Relaxed structures from a DFT study of AlEt3 adsorbed on hydroxylated monoclinic ZrO2(-111), with 4.5 bridging OH per nm²

They can include metastable forms and reference structures, such as a clean host or a free molecule. Learned potentials proposed many of the starting structures, and made any amorphous part.

A slab (AlC6H27O78Zr36), relaxed in r2SCAN+rVV10 with the first 45 atoms held:
148
Lattice="11.9703 0 0 -4.9808 11.1149 0 0 0 31" pbc="T T F"
H 0.136 2.003 5.001
H 6.455 5.707 5.001
H 0.808 9.414 5
H 7.439 2.711 5.131
H 1.79 6.416 5.131
H -3.862 10.115 5.135
O -0.314 2.757 5.399
O 6.005 6.461 5.4
O 0.357 10.167 5.4
O 7.946 3.331 5.665
O 2.297 7.037 5.664
O -3.355 10.739 5.665
O 10.665 0.424 6.316
O 5.014 4.129 6.315
O -0.636 7.834 6.316
O 4.149 0.677 6.63
O 8.146 0.699 6.563
Zr 9.684 2.355 6.648
O -1.501 4.382 6.631
O 2.496 4.404 6.561
Zr 4.033 6.059 6.648
O -3.155 8.109 6.562
O 4.819 8.087 6.63
Zr -1.617 9.764 6.647
Zr 3.741 2.632 7.046
Zr -1.91 6.337 7.046
Zr 4.411 10.042 7.046
Zr 6.226 0.108 7.101
Zr 0.575 3.813 7.1
Zr 6.894 7.518 7.101
O 1.75 2.014 7.175
O 8.07 5.719 7.178
O 2.42 9.424 7.178
Zr 0.501 0.4 7.405
Zr 6.821 4.106 7.405
Zr 1.17 7.811 7.405
O 5.89 2.14 7.743
O 0.24 5.845 7.743
O 6.559 9.55 7.743
O -0.659 2.231 8.026
O 5.661 5.936 8.027
O 0.011 9.641 8.027
O 8.57 3.07 8.241
O 2.919 6.775 8.241
O -2.731 10.48 8.24
O 3.799 3.007 8.985
O -1.861 6.701 8.992
O 4.474 10.423 8.989
O 6.688 0.197 9.317
O 1.026 3.904 9.316
O 7.353 7.599 9.324
O 0.237 0.312 9.547
O 6.571 4.02 9.543
O 0.907 7.72 9.543
Zr 5.552 2.03 9.835
Zr -0.09 5.74 9.847
Zr 6.227 9.444 9.867
O 4.25 0.466 10.029
O -1.404 4.168 10.044
O 4.917 7.878 10.024
Zr -0.273 2.333 10.172
Zr 6.039 6.044 10.171
Zr 0.387 9.744 10.169
Zr 8.628 3.564 10.27
Zr 2.968 7.261 10.258
Zr -2.683 10.957 10.256
O 9.738 1.735 10.441
O 4.087 5.439 10.4
O -1.564 9.127 10.399
Zr 8.442 0.139 10.574
Zr 2.776 3.873 10.578
Zr -2.88 7.563 10.593
O 1.802 1.872 10.851
O 8.091 5.568 10.907
O 2.449 9.279 10.876
O 7.298 1.996 11.11
O 1.65 5.701 11.111
O -3.998 9.397 11.11
O 4.582 2.948 11.426
O -1.114 6.594 11.447
O 5.206 10.307 11.466
O -0.199 2.801 12.19
O 6.081 6.506 12.202
O 0.426 10.18 12.189
O 3.332 7.357 12.395
O -2.313 11.059 12.387
O 8.923 3.668 12.477
O 8.091 0.034 12.671
O 2.458 3.745 12.664
O -3.228 7.447 12.695
Zr 1.553 1.756 13.002
Zr 2.173 9.174 13.024
Zr 7.822 5.494 13.065
O 0.235 0.174 13.199
Zr 7.693 2.028 13.227
Zr 2.13 5.785 13.33
O 0.931 7.573 13.285
Zr -3.582 9.485 13.332
Zr 4.576 3.245 13.379
Zr -1.071 6.971 13.388
Zr 5.238 10.723 13.443
O 6.613 3.849 13.539
O 5.752 1.426 13.642
Zr -1.253 3.598 13.792
O 0.187 5.204 13.819
O 4.178 5.213 13.808
Zr 4.96 7.28 13.786
O -1.488 8.916 13.789
O 6.457 8.906 13.791
Zr -0.702 10.938 13.774
O 9.681 1.637 13.881
O 3.318 1.764 14.133
O -2.343 5.455 14.134
O 3.963 9.194 14.108
O 0.494 2.547 14.655
O 6.665 6.329 14.778
O 1.036 9.975 14.753
O 3.021 6.859 15.031
O -2.699 10.547 15.008
H 6.417 5.586 15.339
H 1.531 10.555 15.343
H 7.818 0.902 15.369
H 2.57 7.608 15.437
H 1.818 0.15 15.453
H 11.314 0.578 15.498
H 7.552 2.673 15.527
H 0.77 2.801 15.537
O 10.245 3.406 15.91
H 4.931 10.666 15.95
C 7.726 1.735 16.09
C 10.662 0.272 16.33
H 9.968 4.245 16.294
H 5.563 1.443 16.435
Al 9.605 1.911 16.83
C 6.514 1.493 16.985
H 7.03 9.774 17.002
C 6.531 10.671 17.384
H 6.618 0.56 17.545
H 6.414 2.286 17.729
H 0.32 0.219 17.773
H 5.928 10.369 18.243
H 8.143 4.097 18.429
H 9.812 4.652 18.475
C 9.606 2.486 18.727
C 9.113 3.929 18.911
H 10.596 2.382 19.186
H 8.959 1.811 19.303
H 8.994 4.22 19.96

A slab (AlC6H27O78Zr36), relaxed in r2SCAN+rVV10 with the first 45 atoms held:
148
Lattice="11.9703 0 0 -4.9808 11.1149 0 0 0 31" pbc="T T F"
H 0.136 2.003 5.001
H 6.455 5.707 5.001
H 0.808 9.414 5
H 7.439 2.711 5.131
H 1.79 6.416 5.131
H -3.862 10.115 5.135
O -0.314 2.757 5.399
O 6.005 6.461 5.4
O 0.357 10.167 5.4
O 7.946 3.331 5.665
O 2.297 7.037 5.664
O -3.355 10.739 5.665
O 10.665 0.424 6.316
O 5.014 4.129 6.315
O -0.636 7.834 6.316
O 4.149 0.677 6.63
O 8.146 0.699 6.563
Zr 9.684 2.355 6.648
O -1.501 4.382 6.631
O 2.496 4.404 6.561
Zr 4.033 6.059 6.648
O -3.155 8.109 6.562
O 4.819 8.087 6.63
Zr -1.617 9.764 6.647
Zr 3.741 2.632 7.046
Zr -1.91 6.337 7.046
Zr 4.411 10.042 7.046
Zr 6.226 0.108 7.101
Zr 0.575 3.813 7.1
Zr 6.894 7.518 7.101
O 1.75 2.014 7.175
O 8.07 5.719 7.178
O 2.42 9.424 7.178
Zr 0.501 0.4 7.405
Zr 6.821 4.106 7.405
Zr 1.17 7.811 7.405
O 5.89 2.14 7.743
O 0.24 5.845 7.743
O 6.559 9.55 7.743
O -0.659 2.231 8.026
O 5.661 5.936 8.027
O 0.011 9.641 8.027
O 8.57 3.07 8.241
O 2.919 6.775 8.241
O -2.731 10.48 8.24
O 3.8 3.009 8.984
O -1.861 6.703 8.991
O 4.474 10.422 8.99
O 6.689 0.197 9.318
O 1.026 3.904 9.315
O 7.352 7.599 9.325
O 0.237 0.312 9.547
O 6.57 4.02 9.544
O 0.906 7.721 9.543
Zr 5.552 2.03 9.836
Zr -0.09 5.739 9.846
Zr 6.226 9.444 9.867
O 4.25 0.465 10.023
O -1.405 4.168 10.04
O 4.917 7.876 10.025
Zr -0.272 2.333 10.173
Zr 6.037 6.043 10.174
Zr 0.387 9.745 10.169
Zr 8.629 3.563 10.27
Zr 2.968 7.262 10.258
Zr -2.682 10.96 10.254
O 9.74 1.733 10.442
O 4.087 5.439 10.4
O -1.565 9.128 10.402
Zr 8.443 0.138 10.576
Zr 2.776 3.872 10.576
Zr -2.88 7.563 10.592
O 1.802 1.874 10.848
O 8.09 5.567 10.908
O 2.448 9.281 10.875
O 7.301 1.994 11.108
O 1.649 5.702 11.108
O -3.999 9.4 11.109
O 4.571 2.937 11.426
O -1.118 6.591 11.445
O 5.208 10.3 11.472
O -0.197 2.807 12.189
O 6.075 6.503 12.21
O 0.427 10.185 12.189
O 3.329 7.361 12.392
O -2.307 11.066 12.384
O 8.942 3.668 12.48
O 8.091 0.033 12.674
O 2.454 3.748 12.664
O -3.228 7.454 12.693
Zr 1.556 1.763 13
Zr 2.176 9.174 13.021
Zr 7.819 5.486 13.063
O 0.235 0.181 13.184
Zr 7.693 2.028 13.225
Zr 2.124 5.789 13.321
O 0.926 7.577 13.276
Zr -3.577 9.497 13.321
Zr 4.577 3.255 13.379
Zr -1.075 6.977 13.385
O 6.604 3.85 13.458
Zr 5.244 10.726 13.45
O 5.754 1.431 13.649
Zr -1.252 3.602 13.791
O 0.178 5.209 13.816
O 4.173 5.226 13.785
Zr 4.955 7.265 13.796
O -1.49 8.921 13.795
Zr -0.697 10.945 13.774
O 9.685 1.635 13.881
O 6.478 8.924 13.851
O 3.32 1.768 14.132
O -2.355 5.47 14.147
O 3.973 9.181 14.101
O 0.494 2.544 14.656
O 6.683 6.319 14.775
O 1.04 9.976 14.753
O 3.007 6.856 15.026
O -2.704 10.554 15.007
H 1.534 10.556 15.343
H 1.813 0.161 15.446
H 7.807 0.931 15.361
H 7.182 6.903 15.353
H 2.554 7.603 15.435
H 11.302 0.59 15.507
H 7.553 2.71 15.51
H 0.781 2.822 15.528
O 10.25 3.417 15.909
H 4.911 10.682 15.947
C 7.717 1.77 16.076
C 10.643 0.283 16.333
H 9.949 4.254 16.278
H 5.554 1.48 16.408
Al 9.593 1.929 16.829
C 6.5 1.541 16.965
H 7.009 9.785 17.006
C 6.502 10.677 17.391
H 6.602 0.617 17.542
H 6.392 2.348 17.692
H 0.286 0.223 17.792
H 5.891 10.366 18.242
H 8.164 4.14 18.419
H 9.844 4.66 18.48
C 9.592 2.5 18.726
C 9.126 3.952 18.909
H 10.578 2.376 19.192
H 8.928 1.838 19.298
H 9.004 4.243 19.958

A slab (AlC6H27O78Zr36), relaxed in r2SCAN+rVV10 with the first 45 atoms held:
148
Lattice="11.9703 0 0 -4.9808 11.1149 0 0 0 31" pbc="T T F"
H 0.136 2.003 5.001
H 6.455 5.707 5.001
H 0.808 9.414 5
H 7.439 2.711 5.131
H 1.79 6.416 5.131
H -3.862 10.115 5.135
O -0.314 2.757 5.399
O 6.005 6.461 5.4
O 0.357 10.167 5.4
O 7.946 3.331 5.665
O 2.297 7.037 5.664
O -3.355 10.739 5.665
O 10.665 0.424 6.316
O 5.014 4.129 6.315
O -0.636 7.834 6.316
O 4.149 0.677 6.63
O 8.146 0.699 6.563
Zr 9.684 2.355 6.648
O -1.501 4.382 6.631
O 2.496 4.404 6.561
Zr 4.033 6.059 6.648
O -3.155 8.109 6.562
O 4.819 8.087 6.63
Zr -1.617 9.764 6.647
Zr 3.741 2.632 7.046
Zr -1.91 6.337 7.046
Zr 4.411 10.042 7.046
Zr 6.226 0.108 7.101
Zr 0.575 3.813 7.1
Zr 6.894 7.518 7.101
O 1.75 2.014 7.175
O 8.07 5.719 7.178
O 2.42 9.424 7.178
Zr 0.501 0.4 7.405
Zr 6.821 4.106 7.405
Zr 1.17 7.811 7.405
O 5.89 2.14 7.743
O 0.24 5.845 7.743
O 6.559 9.55 7.743
O -0.659 2.231 8.026
O 5.661 5.936 8.027
O 0.011 9.641 8.027
O 8.57 3.07 8.241
O 2.919 6.775 8.241
O -2.731 10.48 8.24
O 3.797 3.005 8.989
O -1.861 6.699 8.989
O 4.475 10.419 8.987
O 6.685 0.199 9.317
O 1.029 3.902 9.319
O 7.351 7.598 9.323
O 0.238 0.315 9.546
O 6.569 4.019 9.544
O 0.905 7.718 9.543
Zr 5.546 2.034 9.838
Zr -0.087 5.739 9.845
Zr 6.229 9.442 9.863
O 4.249 0.467 10.027
O -1.401 4.167 10.043
O 4.918 7.874 10.029
Zr -0.271 2.332 10.179
Zr 6.036 6.041 10.175
Zr 0.385 9.744 10.168
Zr 8.633 3.567 10.264
Zr 2.967 7.258 10.261
Zr -2.685 10.964 10.258
O 9.738 1.732 10.44
O 4.087 5.435 10.399
O -1.566 9.132 10.401
Zr 8.44 0.134 10.564
Zr 2.777 3.868 10.59
Zr -2.88 7.567 10.587
O 1.798 1.874 10.863
O 8.09 5.566 10.907
O 2.445 9.277 10.871
O 7.305 1.998 11.105
O 1.65 5.699 11.114
O -4.001 9.405 11.102
O 4.577 2.939 11.441
O -1.114 6.6 11.437
O 5.205 10.301 11.461
O -0.207 2.788 12.201
O 6.073 6.493 12.213
O 0.423 10.182 12.188
O 3.327 7.358 12.395
O -2.316 11.068 12.389
O 8.954 3.666 12.476
O 8.087 0.024 12.654
O 2.447 3.741 12.678
O -3.23 7.465 12.679
Zr 1.544 1.761 13.02
Zr 2.171 9.174 13.024
Zr 7.816 5.49 13.062
O 0.226 0.178 13.187
Zr 7.703 2.025 13.197
Zr 2.124 5.784 13.33
O 0.93 7.575 13.291
Zr -3.583 9.497 13.32
Zr 4.589 3.248 13.401
Zr -1.073 6.986 13.376
Zr 5.229 10.721 13.431
O 6.627 3.837 13.476
O 5.776 1.427 13.653
Zr -1.27 3.604 13.796
O 0.169 5.202 13.808
O 4.176 5.22 13.781
Zr 4.955 7.267 13.799
O -1.489 8.927 13.795
O 6.465 8.92 13.827
Zr -0.695 10.941 13.777
O 9.655 1.605 13.907
O 3.324 1.761 14.136
O -2.359 5.502 14.124
O 3.967 9.184 14.102
O 0.438 2.529 14.687
O 6.681 6.314 14.769
O 1.05 9.997 14.753
O 3.019 6.852 15.029
O -2.711 10.553 15.008
H 1.553 10.6 15.318
H 7.175 6.815 15.425
H 2.568 7.596 15.444
H 1.815 0.157 15.459
H 11.352 0.342 15.511
H 7.628 1.196 15.467
H 0.699 2.737 15.587
O 10 3.541 15.833
H 9.739 4.448 16.04
H 6.374 3.405 16.064
H 4.92 10.548 16.069
H 5.371 1.977 16.367
C 5.879 10.992 16.377
C 7.556 1.61 16.494
C 6.305 2.482 16.65
H 6.518 10.154 16.679
H 7.427 0.696 17.098
Al 9.317 2.385 17.124
C 10.649 0.942 17.457
H 7.698 5.036 17.509
H -0.347 1.38 17.719
H 6.193 2.792 17.692
H 9.367 5.591 17.652
C 8.562 5.065 18.183
H 10.322 0.441 18.378
C 8.996 3.658 18.625
H 8.287 5.719 19.018
H 8.224 3.245 19.288
H 9.888 3.747 19.259

A slab (AlC6H27O78Zr36), relaxed in r2SCAN+rVV10 with the first 45 atoms held:
148
Lattice="11.9703 0 0 -4.9808 11.1149 0 0 0 31" pbc="T T F"
H 0.136 2.003 5.001
H 6.455 5.707 5.001
H 0.808 9.414 5
H 7.439 2.711 5.131
H 1.79 6.416 5.131
H -3.862 10.115 5.135
O -0.314 2.757 5.399
O 6.005 6.461 5.4
O 0.357 10.167 5.4
O 7.946 3.331 5.665
O 2.297 7.037 5.664
O -3.355 10.739 5.665
O 10.665 0.424 6.316
O 5.014 4.129 6.315
O -0.636 7.834 6.316
O 4.149 0.677 6.63
O 8.146 0.699 6.563
Zr 9.684 2.355 6.648
O -1.501 4.382 6.631
O 2.496 4.404 6.561
Zr 4.033 6.059 6.648
O -3.155 8.109 6.562
O 4.819 8.087 6.63
Zr -1.617 9.764 6.647
Zr 3.741 2.632 7.046
Zr -1.91 6.337 7.046
Zr 4.411 10.042 7.046
Zr 6.226 0.108 7.101
Zr 0.575 3.813 7.1
Zr 6.894 7.518 7.101
O 1.75 2.014 7.175
O 8.07 5.719 7.178
O 2.42 9.424 7.178
Zr 0.501 0.4 7.405
Zr 6.821 4.106 7.405
Zr 1.17 7.811 7.405
O 5.89 2.14 7.743
O 0.24 5.845 7.743
O 6.559 9.55 7.743
O -0.659 2.231 8.026
O 5.661 5.936 8.027
O 0.011 9.641 8.027
O 8.57 3.07 8.241
O 2.919 6.775 8.241
O -2.731 10.48 8.24
O 3.792 3.004 8.992
O -1.847 6.726 8.991
O 4.467 10.423 8.981
O 6.676 0.199 9.309
O 1.034 3.896 9.328
O 7.357 7.598 9.311
O 0.247 0.318 9.544
O 6.561 4.02 9.546
O 0.908 7.723 9.544
Zr 5.556 2.033 9.846
Zr 6.231 9.436 9.837
Zr -0.097 5.742 9.867
O 4.241 0.463 10.03
O -1.404 4.173 10.018
O 4.919 7.873 10.02
Zr -0.281 2.34 10.171
Zr 6.04 6.043 10.169
Zr 0.395 9.744 10.152
Zr 8.618 3.56 10.259
Zr 2.971 7.254 10.254
Zr -2.682 10.962 10.275
O 9.739 1.735 10.404
O 4.088 5.424 10.409
O -1.551 9.142 10.447
Zr 8.426 0.168 10.57
Zr 2.772 3.858 10.596
Zr -2.862 7.559 10.587
O 1.774 1.861 10.909
O 8.103 5.586 10.884
O 2.461 9.284 10.853
O 7.298 1.996 11.104
O 1.655 5.697 11.112
O -4.005 9.394 11.09
O 5.226 10.334 11.419
O 4.539 2.884 11.451
O -1.109 6.597 11.473
O -0.238 2.812 12.203
O 6.086 6.497 12.192
O 0.484 10.277 12.17
O 8.982 3.655 12.386
O 3.353 7.366 12.386
O -2.363 11.056 12.47
O 8.103 0.046 12.667
O 2.433 3.748 12.702
O -3.183 7.468 12.702
Zr 7.832 5.475 13.023
Zr 2.234 9.177 13
Zr 1.503 1.773 13.055
O 0.914 7.609 13.178
Zr 7.784 2.091 13.318
O 6.581 3.88 13.275
Zr 2.087 5.793 13.32
Zr -3.589 9.447 13.303
O 0.271 0.156 13.414
Zr 4.585 3.265 13.392
Zr 5.246 10.668 13.364
Zr -1.06 7.018 13.452
O 6.407 8.855 13.685
Zr -0.566 10.989 13.738
O 5.855 1.502 13.844
O 9.828 1.525 13.782
Zr -1.357 3.559 13.789
O 0.171 5.232 13.846
O 4.173 5.215 13.804
Zr 4.961 7.246 13.778
O -1.524 9.082 13.878
O 3.317 1.721 14.106
O -2.335 5.462 14.08
O 3.975 9.187 14.139
O 1.139 9.937 14.694
O 0.372 2.613 14.765
O 6.723 6.298 14.756
O 8.664 3.153 15.025
O 2.947 6.853 15.008
H 7.253 6.886 15.308
H 0.874 3.169 15.369
H 8.212 3.897 15.439
H 2.484 7.585 15.431
H 1.598 10.403 15.398
H -0.096 7.901 15.52
O -3.488 9.401 15.456
H -1.553 6.869 15.811
H 4.638 0.477 15.922
H 7.664 9.54 15.94
C -0.88 7.633 16.245
H 2.185 1.242 16.499
Al -1.991 9.279 16.564
C -1.027 11.074 16.616
C 3.015 1.04 17.18
H 0.374 6.088 17.198
H 3.527 1.99 17.361
H -0.301 10.79 17.399
C -0.201 6.985 17.457
H 7.278 7.92 17.544
H 8.658 6.892 17.893
H 0.493 7.683 17.934
H 2.584 0.718 18.128
H -0.93 6.7 18.218
C 8.117 7.78 18.239
C -2.947 9.022 18.296
H -3.553 9.885 18.599
H -2.221 8.891 19.109
H 7.667 7.52 19.202

A slab (H12O78Zr36), relaxed in r2SCAN+rVV10 with the first 45 atoms held:
126
Lattice="11.9703 0 0 -4.9808 11.1149 0 0 0 27" pbc="T T F"
H 0.136 2.003 5.001
H 6.455 5.707 5.001
H 0.808 9.414 5
H 7.439 2.711 5.131
H 1.79 6.416 5.131
H -3.862 10.115 5.135
O -0.314 2.757 5.399
O 6.005 6.461 5.4
O 0.357 10.167 5.4
O 7.946 3.331 5.665
O 2.297 7.037 5.664
O -3.355 10.739 5.665
O 10.665 0.424 6.316
O 5.014 4.129 6.315
O -0.636 7.834 6.316
O 4.149 0.677 6.63
O 8.146 0.699 6.563
Zr 9.684 2.355 6.648
O -1.501 4.382 6.631
O 2.496 4.404 6.561
Zr 4.033 6.059 6.648
O -3.155 8.109 6.562
O 4.819 8.087 6.63
Zr -1.617 9.764 6.647
Zr 3.741 2.632 7.046
Zr -1.91 6.337 7.046
Zr 4.411 10.042 7.046
Zr 6.226 0.108 7.101
Zr 0.575 3.813 7.1
Zr 6.894 7.518 7.101
O 1.75 2.014 7.175
O 8.07 5.719 7.178
O 2.42 9.424 7.178
Zr 0.501 0.4 7.405
Zr 6.821 4.106 7.405
Zr 1.17 7.811 7.405
O 5.89 2.14 7.743
O 0.24 5.845 7.743
O 6.559 9.55 7.743
O -0.659 2.231 8.026
O 5.661 5.936 8.027
O 0.011 9.641 8.027
O 8.57 3.07 8.241
O 2.919 6.775 8.241
O -2.731 10.48 8.24
O 3.799 3.006 8.992
O -1.864 6.697 8.99
O 4.476 10.415 8.983
O 6.68 0.198 9.31
O 1.029 3.903 9.328
O 7.354 7.598 9.321
O 6.571 4.022 9.543
O 0.902 7.717 9.54
O 0.238 0.314 9.55
Zr 5.543 2.034 9.833
Zr -0.087 5.741 9.848
Zr 6.236 9.437 9.855
O 4.247 0.467 10.029
O 4.919 7.876 10.027
O -1.399 4.167 10.057
Zr -0.271 2.335 10.2
Zr 6.038 6.04 10.175
Zr 0.38 9.742 10.166
Zr 8.635 3.57 10.27
Zr 2.968 7.256 10.258
Zr -2.688 10.963 10.263
O 9.729 1.732 10.439
O 4.089 5.432 10.404
O -1.567 9.133 10.404
Zr 8.431 0.139 10.542
Zr 2.776 3.866 10.595
Zr -2.881 7.566 10.592
O 1.807 1.871 10.864
O 8.093 5.567 10.912
O 2.439 9.272 10.861
O 7.294 2.001 11.099
O 1.655 5.702 11.114
O -4.006 9.402 11.112
O -1.115 6.607 11.434
O 5.209 10.313 11.442
O 4.601 2.935 11.454
O -0.214 2.736 12.218
O 6.078 6.496 12.205
O 0.427 10.211 12.188
O 3.338 7.363 12.396
O -2.341 11.054 12.4
O 8.931 3.659 12.49
O 8.078 0.02 12.616
O 2.456 3.743 12.674
O -3.231 7.462 12.686
Zr 1.529 1.759 13.03
Zr 2.174 9.175 13.014
Zr 7.824 5.492 13.071
Zr 7.712 2.022 13.181
O 0.22 0.161 13.287
Zr 2.123 5.783 13.332
O 0.933 7.583 13.269
Zr -3.583 9.487 13.342
Zr 4.598 3.247 13.408
Zr -1.073 6.977 13.376
Zr 5.213 10.719 13.39
O 6.636 3.841 13.578
O 5.827 1.431 13.799
O 0.177 5.22 13.785
O 4.18 5.206 13.818
Zr 4.96 7.281 13.787
O -1.484 8.925 13.794
O 6.44 8.9 13.787
Zr -0.697 10.93 13.782
Zr -1.267 3.621 13.895
O 9.58 1.558 13.98
O 3.348 1.747 14.111
O -2.357 5.499 14.122
O 3.958 9.218 14.118
O 0.51 2.566 14.679
O 6.66 6.334 14.782
O 1.048 9.961 14.757
O 3.02 6.868 15.024
O -2.675 10.55 15.027
H 6.417 5.581 15.33
H 1.568 10.576 15.286
H 1.86 0.18 15.442
H 2.569 7.618 15.428
H 0.518 2.609 15.637
O 10.336 3.523 15.871
H 9.948 4.322 16.234
